Relaxed surfaces of BaTcNa2Bi3O13 (R3)

Miller indices refer to the conventional cell with roughly a = 5.6 Å, c = 69.2 Å. A slab's termination, or an adsorbate's site, needn't be the most stable one. Unless it was free, the lattice is the bulk crystal's, which may come from another functional.

A (0001) slab (2 Ba, 6 Bi, 4 Na, 26 O and 2 Tc atoms), relaxed in r2SCAN+rVV10 with the first 22 atoms held:
40
Lattice="5.6525 0 0 -2.8262 4.8952 0 0 0 37.2055" pbc="T T F"
O 0.271 1.638 12.265
O -1.543 3.841 12.265
O 1.272 4.311 12.265
Na 0 0 14.267
O -1.08 1.889 15.013
O 1.73 3.015 15.013
O -0.65 4.886 15.013
Bi 2.826 1.632 16.204
Bi 0 3.263 16.233
O 3.526 0.006 17.411
O 1.068 1.839 17.411
O 3.884 3.051 17.411
Ba 0 0 19.085
O 2.145 0.037 20.736
O 4.548 1.839 20.736
O 1.786 3.019 20.736
Bi 0 3.263 21.851
Bi 2.826 1.632 22.017
O 1.035 1.894 23.141
O -1.703 3.052 23.141
O 0.669 4.844 23.141
Na 0 0 24.122
O 1.514 0.675 7.915
O 4.311 0.974 7.915
O 2.653 3.246 7.915
Tc 2.826 1.632 8.435
Ba 0 0 10.087
O 0 3.263 10.067
O 2.826 1.632 10.172
Tc 0 3.263 11.805
Na 0 3.263 25.059
O 1.712 0.192 26.039
O 4.63 1.386 26.039
O 2.137 3.317 26.039
Bi 2.826 1.632 27.128
Bi 0 0 27.307
O 3.866 0.245 28.381
O 1.106 1.425 28.381
O 3.507 3.225 28.381
Na 0 3.263 29.057

A (0001) slab (2 Ba, 6 Bi, 4 Na, 26 O and 2 Tc atoms), relaxed in r2SCAN+rVV10 with the first 23 atoms held:
40
Lattice="5.6525 0 0 -2.8262 4.8952 0 0 0 37.2124" pbc="T T F"
Ba 0 0 12.718
O 2.145 0.037 14.369
O 4.548 1.839 14.369
O 1.786 3.019 14.369
Bi 0 3.263 15.483
Bi 2.826 1.632 15.649
O 1.035 1.894 16.774
O -1.703 3.052 16.774
O 0.669 4.844 16.774
Na 0 0 17.755
Na 0 3.263 18.758
O 1.716 0.204 19.754
O 4.618 1.384 19.754
O 2.145 3.307 19.754
Bi 2.826 1.632 20.896
Bi 0 0 21.029
O 3.886 0.259 22.166
O 1.108 1.401 22.166
O 3.485 3.236 22.166
Na 0 3.263 22.938
O -0.261 1.625 24.947
O 1.55 3.856 24.947
O -1.288 4.309 24.947
Na 0 0 8.043
O 2.151 0.001 8.709
O 4.576 1.863 8.709
O 1.751 3.032 8.709
Bi 2.826 1.632 9.878
Bi 0 3.263 9.875
O 1.069 1.854 11.049
O -1.755 3.042 11.049
O 0.686 4.894 11.049
Tc 0 0 25.413
O 2.826 1.632 27.043
Ba 0 3.263 27.127
O 0 0 27.151
Tc 2.826 1.632 28.781
O 2.996 0.017 29.3
O 1.343 2.292 29.3
O 4.14 2.587 29.3

A (0001) slab (4 Ba, 12 Bi, 8 Na, 52 O and 4 Tc atoms), relaxed in r2SCAN+rVV10 with the first 41 atoms held:
80
Lattice="5.6525 0 0 -2.8262 4.8952 0 0 0 60.6199" pbc="T T F"
Ba 0 0 19.085
O 2.145 0.037 20.736
O 4.548 1.839 20.736
O 1.786 3.019 20.736
Bi 0 3.263 21.851
Bi 2.826 1.632 22.017
O 1.035 1.894 23.141
O -1.703 3.052 23.141
O 0.669 4.844 23.141
Na 0 0 24.122
Na 0 3.263 25.126
O 1.716 0.204 26.122
O 4.618 1.384 26.122
O 2.145 3.307 26.122
Bi 2.826 1.632 27.264
Bi 0 0 27.396
O 3.886 0.259 28.533
O 1.108 1.401 28.533
O 3.485 3.236 28.533
Na 0 3.263 29.306
O -0.261 1.625 31.314
O 1.55 3.856 31.314
O -1.288 4.309 31.314
Tc 0 0 31.801
O 0 0 33.544
O 2.826 1.632 33.455
Ba 0 3.263 33.499
Tc 2.826 1.632 35.199
O 3.097 0.006 35.68
O 1.283 2.21 35.68
O 4.098 2.679 35.68
Na 0 3.263 37.682
O 1.746 0.257 38.427
O 4.557 1.383 38.427
O 2.176 3.255 38.427
Bi 0 0 39.618
Bi 2.826 1.632 39.647
O 3.894 0.207 40.826
O 1.058 1.419 40.826
O 3.526 3.269 40.826
Ba 0 3.263 42.5
O 1.482 0.722 8.078
O 4.286 0.922 8.078
O 2.711 3.25 8.078
Tc 2.826 1.632 8.599
O 0 3.263 10.226
Ba 0 0 10.252
O 2.826 1.632 10.337
Tc 0 3.263 11.964
O 0.255 1.643 12.436
O -1.531 3.853 12.436
O 1.276 4.295 12.436
Na 0 0 14.321
O -1.073 1.878 15.072
O 1.736 3.027 15.072
O -0.663 4.885 15.072
Bi 2.826 1.632 16.23
Bi 0 3.263 16.266
O 3.508 0.007 17.421
O 1.078 1.854 17.421
O 3.893 3.035 17.421
O 1.714 0.219 44.15
O 4.606 1.375 44.15
O 2.159 3.301 44.15
Bi 2.826 1.632 45.239
Bi 0 0 45.413
O 3.858 0.26 46.509
O 1.122 1.424 46.509
O 3.498 3.211 46.509
Na 0 3.263 47.449
Na 2.826 1.632 48.427
O -0.686 1.684 49.384
O 1.711 3.459 49.384
O -1.025 4.647 49.384
Bi 0 0 50.477
Bi 0 3.263 50.651
O 0.679 1.594 51.729
O -1.785 3.51 51.729
O 1.106 4.686 51.729
Na 2.826 1.632 52.407
